Relaxed surfaces of Cu26Na3 (Cmcm)

Miller indices refer to the conventional cell with roughly a = 3.5 Å, b = 128.0 Å, c = 3.5 Å. A slab's termination, or an adsorbate's site, needn't be the most stable one. Unless it was free, the lattice is the bulk crystal's, which may come from another functional.

A (110) slab (156 Cu and 18 Na atoms), relaxed in r2SCAN+rVV10 with the first 61 atoms held:
174
Lattice="3.5493 0 0 0 63.902 0 0 0 25.3035" pbc="T T F"
Cu 0.887 22.328 10.731
Na 2.662 24.722 10.797
Na 2.662 30.512 10.958
Na 2.662 36.179 11.116
Cu 0.887 41.525 11.264
Cu 2.662 43.291 11.313
Cu 0.887 45.083 11.363
Cu 2.662 46.872 11.413
Cu 0.887 48.659 11.462
Cu 2.662 50.447 11.512
Cu 0.887 52.234 11.562
Cu 2.662 54.021 11.611
Cu 0.887 55.809 11.661
Cu 2.662 57.597 11.711
Cu 0.887 59.384 11.76
Cu 2.662 61.172 11.81
Cu 2.662 0.845 11.909
Cu 0.887 62.959 11.86
Cu 0.887 2.632 11.959
Cu 2.662 4.42 12.009
Cu 0.887 6.207 12.058
Cu 2.662 7.995 12.108
Cu 0.887 9.782 12.158
Cu 2.662 11.57 12.207
Cu 0.887 13.357 12.257
Cu 2.662 15.145 12.307
Cu 0.887 16.932 12.356
Cu 2.662 18.721 12.406
Cu 0.887 20.512 12.456
Cu 2.662 22.278 12.505
Na 0.887 27.624 12.653
Na 0.887 33.292 12.811
Na 0.887 39.081 12.972
Cu 2.662 41.476 13.038
Cu 0.887 43.242 13.087
Cu 2.662 45.033 13.137
Cu 0.887 46.823 13.187
Cu 2.662 48.609 13.236
Cu 0.887 50.397 13.286
Cu 2.662 52.185 13.336
Cu 0.887 53.972 13.385
Cu 2.662 55.76 13.435
Cu 0.887 57.547 13.485
Cu 2.662 59.335 13.534
Cu 0.887 61.122 13.584
Cu 2.662 62.91 13.634
Cu 0.887 0.795 13.683
Cu 2.662 2.583 13.733
Cu 0.887 4.37 13.783
Cu 2.662 6.158 13.832
Cu 0.887 7.945 13.882
Cu 2.662 9.733 13.932
Cu 0.887 11.52 13.981
Cu 2.662 13.307 14.031
Cu 0.887 15.095 14.081
Cu 2.662 16.882 14.13
Cu 0.887 18.672 14.18
Cu 2.662 20.463 14.23
Cu 0.887 22.229 14.279
Na 2.662 24.624 14.345
Na 2.662 30.413 14.506
Na 2.662 30.68 7.44
Na 2.662 36.278 7.607
Cu 0.887 41.773 7.829
Cu 2.662 43.472 7.815
Cu 0.887 45.222 7.844
Cu 2.662 46.993 7.887
Cu 0.887 48.773 7.937
Cu 2.662 50.553 7.985
Cu 0.887 52.336 8.039
Cu 2.662 54.122 8.089
Cu 0.887 55.908 8.139
Cu 2.662 57.694 8.189
Cu 0.887 59.482 8.238
Cu 2.662 61.269 8.289
Cu 0.887 63.057 8.338
Cu 2.662 0.942 8.388
Cu 0.887 2.73 8.438
Cu 2.662 4.517 8.487
Cu 0.887 6.305 8.537
Cu 2.662 8.092 8.587
Cu 0.887 9.878 8.636
Cu 2.662 11.664 8.685
Cu 0.887 13.448 8.731
Cu 2.662 15.23 8.781
Cu 0.887 17.012 8.832
Cu 2.662 18.789 8.89
Cu 0.887 20.542 8.957
Cu 2.662 22.247 9.062
Na 0.887 27.711 9.069
Na 0.887 33.43 9.238
Na 0.887 39.214 9.339
Cu 2.662 41.608 9.509
Cu 0.887 43.394 9.559
Cu 2.662 45.172 9.588
Cu 0.887 46.942 9.631
Cu 2.662 48.724 9.672
Cu 0.887 50.501 9.724
Cu 2.662 52.289 9.773
Cu 0.887 54.072 9.823
Cu 2.662 55.861 9.874
Cu 0.887 57.646 9.921
Cu 2.662 59.435 9.973
Cu 0.887 61.221 10.021
Cu 0.887 0.894 10.121
Cu 2.662 63.009 10.072
Cu 2.662 2.682 10.171
Cu 0.887 4.468 10.221
Cu 2.662 6.257 10.269
Cu 0.887 8.042 10.321
Cu 2.662 9.831 10.37
Cu 0.887 11.615 10.419
Cu 2.662 13.403 10.469
Cu 0.887 15.182 10.515
Cu 2.662 16.965 10.573
Cu 0.887 18.738 10.629
Cu 2.662 20.524 10.699
Na 2.662 36.165 14.749
Cu 0.887 41.447 14.787
Cu 2.662 43.25 14.835
Cu 0.887 45.014 14.92
Cu 2.662 46.79 14.972
Cu 0.887 48.57 15.027
Cu 2.662 50.351 15.074
Cu 0.887 52.139 15.124
Cu 2.662 53.922 15.173
Cu 0.887 55.712 15.222
Cu 2.662 57.497 15.274
Cu 0.887 59.287 15.322
Cu 2.662 61.072 15.373
Cu 0.887 62.861 15.422
Cu 2.662 0.745 15.472
Cu 0.887 2.534 15.522
Cu 2.662 4.319 15.57
Cu 0.887 6.109 15.622
Cu 2.662 7.893 15.669
Cu 0.887 9.683 15.72
Cu 2.662 11.466 15.769
Cu 0.887 13.254 15.819
Cu 2.662 15.035 15.871
Cu 0.887 16.815 15.914
Cu 2.662 18.589 15.961
Cu 0.887 20.356 15.974
Cu 2.662 22.156 16.027
Na 0.887 27.486 16.288
Na 0.887 33.223 16.322
Cu 2.662 41.496 16.441
Na 0.887 39.157 16.634
Cu 0.887 43.196 16.589
Cu 2.662 44.964 16.656
Cu 0.887 46.74 16.713
Cu 2.662 48.526 16.762
Cu 0.887 50.306 16.811
Cu 2.662 52.09 16.858
Cu 0.887 53.877 16.907
Cu 2.662 55.662 16.956
Cu 0.887 57.449 17.006
Cu 2.662 59.237 17.056
Cu 0.887 61.024 17.105
Cu 0.887 0.697 17.205
Cu 2.662 62.812 17.155
Cu 2.662 2.485 17.254
Cu 0.887 4.272 17.304
Cu 2.662 6.06 17.354
Cu 0.887 7.847 17.403
Cu 2.662 9.632 17.454
Cu 0.887 11.419 17.504
Cu 2.662 13.203 17.556
Cu 0.887 14.983 17.605
Cu 2.662 16.768 17.657
Cu 0.887 18.542 17.698
Cu 2.662 20.309 17.728
Cu 0.887 22.012 17.677
Na 2.662 24.335 17.986

A (110) slab (156 Cu and 18 Na atoms), relaxed in r2SCAN+rVV10 with the first 62 atoms held:
174
Lattice="3.5493 0 0 0 63.902 0 0 0 25.3158" pbc="T T F"
Na 2.662 36.179 10.81
Cu 0.887 41.525 10.958
Cu 2.662 43.291 11.007
Cu 0.887 45.083 11.057
Cu 2.662 46.872 11.107
Cu 0.887 48.659 11.156
Cu 2.662 50.447 11.206
Cu 0.887 52.234 11.256
Cu 2.662 54.021 11.305
Cu 0.887 55.809 11.355
Cu 2.662 57.597 11.405
Cu 0.887 59.384 11.454
Cu 2.662 61.172 11.504
Cu 2.662 0.845 11.603
Cu 0.887 62.959 11.554
Cu 0.887 2.632 11.653
Cu 2.662 4.42 11.703
Cu 0.887 6.207 11.752
Cu 2.662 7.995 11.802
Cu 0.887 9.782 11.852
Cu 2.662 11.57 11.901
Cu 0.887 13.357 11.951
Cu 2.662 15.145 12.001
Cu 0.887 16.932 12.05
Cu 2.662 18.721 12.1
Cu 0.887 20.512 12.15
Cu 2.662 22.278 12.199
Na 0.887 27.624 12.347
Na 0.887 33.292 12.505
Na 0.887 39.081 12.666
Cu 2.662 41.476 12.732
Cu 0.887 43.242 12.781
Cu 2.662 45.033 12.831
Cu 0.887 46.823 12.881
Cu 2.662 48.609 12.93
Cu 0.887 50.397 12.98
Cu 2.662 52.185 13.03
Cu 0.887 53.972 13.079
Cu 2.662 55.76 13.129
Cu 0.887 57.547 13.179
Cu 2.662 59.335 13.228
Cu 0.887 61.122 13.278
Cu 2.662 62.91 13.328
Cu 0.887 0.795 13.377
Cu 2.662 2.583 13.427
Cu 0.887 4.37 13.477
Cu 2.662 6.158 13.526
Cu 0.887 7.945 13.576
Cu 2.662 9.733 13.626
Cu 0.887 11.52 13.675
Cu 2.662 13.307 13.725
Cu 0.887 15.095 13.775
Cu 2.662 16.882 13.824
Cu 0.887 18.672 13.874
Cu 2.662 20.463 13.924
Cu 0.887 22.229 13.973
Na 2.662 24.624 14.039
Na 2.662 30.413 14.2
Na 2.662 36.081 14.358
Cu 0.887 41.426 14.506
Cu 2.662 43.193 14.555
Cu 0.887 44.984 14.605
Cu 0.887 41.774 7.527
Cu 2.662 43.471 7.512
Cu 0.887 45.221 7.539
Cu 2.662 46.993 7.582
Cu 0.887 48.773 7.631
Cu 2.662 50.553 7.68
Cu 0.887 52.336 7.733
Cu 2.662 54.122 7.783
Cu 0.887 55.908 7.833
Cu 2.662 57.694 7.883
Cu 0.887 59.482 7.932
Cu 2.662 61.269 7.982
Cu 0.887 63.057 8.031
Cu 2.662 0.942 8.081
Cu 0.887 2.73 8.132
Cu 2.662 4.517 8.181
Cu 0.887 6.305 8.231
Cu 2.662 8.092 8.28
Cu 0.887 9.877 8.33
Cu 2.662 11.663 8.378
Cu 0.887 13.446 8.424
Cu 2.662 15.226 8.474
Cu 0.887 17.006 8.523
Cu 2.662 18.777 8.579
Cu 0.887 20.526 8.646
Cu 2.662 22.221 8.754
Na 0.887 27.735 8.849
Na 0.887 33.433 8.965
Na 0.887 39.213 9.034
Cu 2.662 41.6 9.204
Cu 0.887 43.394 9.256
Cu 2.662 45.172 9.283
Cu 0.887 46.942 9.325
Cu 2.662 48.723 9.366
Cu 0.887 50.501 9.419
Cu 2.662 52.289 9.468
Cu 0.887 54.072 9.517
Cu 2.662 55.861 9.568
Cu 0.887 57.646 9.615
Cu 2.662 59.435 9.667
Cu 0.887 61.221 9.715
Cu 0.887 0.894 9.815
Cu 2.662 63.009 9.765
Cu 2.662 2.682 9.864
Cu 0.887 4.468 9.915
Cu 2.662 6.257 9.963
Cu 0.887 8.042 10.015
Cu 2.662 9.831 10.063
Cu 0.887 11.614 10.113
Cu 2.662 13.402 10.163
Cu 0.887 15.18 10.209
Cu 2.662 16.961 10.267
Cu 0.887 18.73 10.323
Cu 2.662 20.507 10.393
Cu 0.887 22.293 10.44
Na 2.662 24.692 10.405
Na 2.662 30.52 10.598
Cu 2.662 46.777 14.662
Cu 0.887 48.564 14.721
Cu 2.662 50.347 14.769
Cu 0.887 52.137 14.818
Cu 2.662 53.92 14.868
Cu 0.887 55.711 14.916
Cu 2.662 57.496 14.968
Cu 0.887 59.286 15.016
Cu 2.662 61.072 15.066
Cu 0.887 62.861 15.116
Cu 2.662 0.745 15.165
Cu 0.887 2.534 15.216
Cu 2.662 4.319 15.264
Cu 0.887 6.109 15.316
Cu 2.662 7.894 15.363
Cu 0.887 9.684 15.414
Cu 2.662 11.466 15.464
Cu 0.887 13.255 15.513
Cu 2.662 15.036 15.566
Cu 0.887 16.816 15.609
Cu 2.662 18.591 15.656
Cu 0.887 20.358 15.668
Cu 2.662 22.161 15.72
Na 0.887 27.434 15.967
Na 0.887 33.178 16.1
Cu 2.662 41.47 16.175
Cu 0.887 43.18 16.3
Cu 2.662 44.947 16.341
Na 0.887 39.115 16.378
Cu 0.887 46.722 16.396
Cu 2.662 48.514 16.452
Cu 0.887 50.3 16.504
Cu 2.662 52.086 16.552
Cu 0.887 53.875 16.601
Cu 2.662 55.661 16.65
Cu 0.887 57.449 16.7
Cu 2.662 59.237 16.75
Cu 0.887 61.024 16.799
Cu 2.662 62.812 16.849
Cu 0.887 0.697 16.899
Cu 2.662 2.485 16.949
Cu 0.887 4.272 16.999
Cu 2.662 6.06 17.048
Cu 0.887 7.848 17.098
Cu 2.662 9.632 17.148
Cu 0.887 11.42 17.199
Cu 2.662 13.203 17.251
Cu 0.887 14.984 17.3
Cu 2.662 16.769 17.351
Cu 0.887 18.545 17.392
Cu 2.662 20.315 17.422
Cu 0.887 22.02 17.368
Na 2.662 24.341 17.696
Na 2.662 30.255 17.72
Na 2.662 35.98 17.818

A (041) slab (156 Cu and 18 Na atoms), relaxed in r2SCAN+rVV10 with the first 66 atoms held:
174
Lattice="3.5495 0 0 -1.7747 64.2706 0 0 0 25.3891" pbc="T T F"
Cu 0 9.482 10.726
Cu 1.775 57.56 10.74
Cu 1.775 41.385 10.752
Cu 1.775 7.704 10.924
Cu 0 55.783 10.938
Cu 0 5.926 11.121
Cu 0 22.102 11.109
Cu 1.775 54.005 11.135
Cu 1.775 4.149 11.319
Cu 1.775 20.346 11.305
Na 0 36.07 11.343
Cu 0 52.228 11.333
Cu 0 2.372 11.516
Cu 0 18.565 11.502
Cu 1.775 50.451 11.53
Cu 1.775 0.595 11.714
Cu 1.775 16.786 11.7
Cu 0 48.674 11.728
Cu 0 15.009 11.898
Cu 1.775 46.898 11.925
Cu 1.775 63.088 11.911
Na 0 30.435 11.969
Cu 1.775 13.231 12.095
Cu 0 45.118 12.123
Cu 0 61.311 12.109
Cu 0 11.454 12.293
Cu 1.775 43.337 12.321
Cu 1.775 59.533 12.306
Cu 1.775 9.677 12.49
Cu 0 41.581 12.516
Cu 0 57.756 12.504
Na 0 24.678 12.609
Cu 0 7.9 12.688
Cu 1.775 55.979 12.701
Na 1.775 39.2 12.78
Cu 1.775 6.122 12.885
Cu 1.775 22.298 12.873
Cu 0 54.201 12.899
Cu 0 4.345 13.083
Cu 0 20.542 13.068
Cu 1.775 52.424 13.096
Cu 1.775 2.568 13.28
Cu 1.775 18.761 13.266
Cu 0 50.647 13.294
Na 1.775 33.444 13.42
Cu 0 0.79 13.478
Cu 0 16.981 13.464
Cu 1.775 48.87 13.491
Cu 1.775 15.205 13.661
Cu 0 47.093 13.689
Cu 0 63.284 13.675
Cu 0 13.427 13.859
Cu 1.775 45.314 13.887
Cu 1.775 61.507 13.873
Na 1.775 27.809 14.046
Cu 1.775 11.65 14.056
Cu 0 43.533 14.085
Cu 0 59.729 14.07
Cu 0 9.874 14.254
Cu 1.775 41.777 14.28
Cu 1.775 57.952 14.268
Cu 1.775 8.096 14.451
Cu 0 56.175 14.465
Cu 0 6.318 14.649
Cu 0 22.494 14.637
Cu 1.775 54.397 14.663
Cu 0 55.336 7.517
Cu 0 5.48 7.703
Cu 0 21.562 7.707
Cu 1.775 53.607 7.672
Cu 1.775 19.872 7.833
Cu 0 51.839 7.841
Cu 1.775 3.747 7.857
Na 0 35.691 7.903
Cu 0 1.979 8.027
Cu 0 18.131 8.006
Cu 1.775 50.068 8.025
Cu 1.775 0.203 8.214
Cu 1.775 16.371 8.196
Cu 0 48.295 8.219
Cu 0 14.601 8.392
Cu 1.775 46.52 8.416
Cu 1.775 62.693 8.408
Na 0 29.972 8.456
Cu 1.775 12.828 8.589
Cu 0 44.757 8.621
Cu 0 60.914 8.607
Cu 0 11.054 8.793
Cu 1.775 43.005 8.83
Cu 1.775 59.143 8.799
Cu 0 57.387 8.948
Cu 1.775 9.288 8.991
Na 0 24.236 8.991
Cu 0 7.537 9.136
Na 1.775 38.952 9.06
Cu 0 41.327 9.1
Cu 1.775 55.645 9.142
Cu 1.775 5.789 9.326
Cu 1.775 21.877 9.365
Cu 0 53.805 9.384
Cu 0 3.95 9.568
Cu 0 20.095 9.566
Cu 1.775 52.021 9.568
Cu 1.775 18.328 9.741
Cu 1.775 2.161 9.752
Na 1.775 33.025 9.833
Cu 0 50.247 9.755
Cu 0 0.388 9.938
Cu 0 16.567 9.929
Cu 1.775 48.481 9.945
Cu 1.775 14.797 10.118
Cu 0 46.713 10.149
Cu 0 62.884 10.133
Cu 0 13.028 10.317
Cu 1.775 44.947 10.349
Cu 1.775 61.108 10.33
Cu 1.775 11.253 10.516
Na 1.775 27.367 10.494
Cu 0 59.328 10.527
Cu 0 43.19 10.577
Cu 1.775 20.688 14.812
Cu 1.775 4.55 14.862
Na 0 36.511 14.895
Cu 0 52.626 14.873
Cu 0 18.932 15.04
Cu 0 2.77 15.059
Cu 1.775 50.85 15.073
Cu 1.775 17.166 15.24
Cu 1.775 0.994 15.256
Cu 0 49.082 15.271
Cu 0 15.397 15.444
Cu 1.775 47.312 15.46
Cu 1.775 63.491 15.451
Cu 1.775 13.631 15.635
Na 0 30.853 15.556
Cu 0 45.551 15.648
Cu 0 61.717 15.637
Cu 0 11.857 15.821
Cu 1.775 43.784 15.823
Cu 1.775 59.929 15.821
Cu 1.775 10.073 16.005
Cu 0 42.002 16.024
Cu 0 58.09 16.063
Cu 0 8.233 16.247
Cu 1.775 22.552 16.289
Na 0 24.926 16.329
Cu 1.775 56.342 16.253
Cu 1.775 6.491 16.441
Na 1.775 39.643 16.398
Cu 0 54.591 16.398
Cu 0 4.736 16.59
Cu 0 20.874 16.559
Cu 1.775 52.825 16.596
Cu 1.775 2.965 16.782
Cu 1.775 19.122 16.768
Cu 0 51.05 16.8
Na 1.775 33.906 16.934
Cu 0 1.186 16.981
Cu 0 17.358 16.973
Cu 1.775 49.277 16.997
Cu 1.775 15.584 17.17
Cu 0 47.508 17.193
Cu 0 63.675 17.175
Cu 0 13.811 17.364
Cu 1.775 45.748 17.383
Cu 1.775 61.899 17.362
Cu 1.775 12.04 17.548
Na 1.775 28.187 17.486
Cu 0 60.132 17.533
Cu 0 44.006 17.556
Cu 0 10.272 17.717
Cu 1.775 42.316 17.682
Cu 1.775 58.398 17.686
Cu 1.775 8.542 17.872
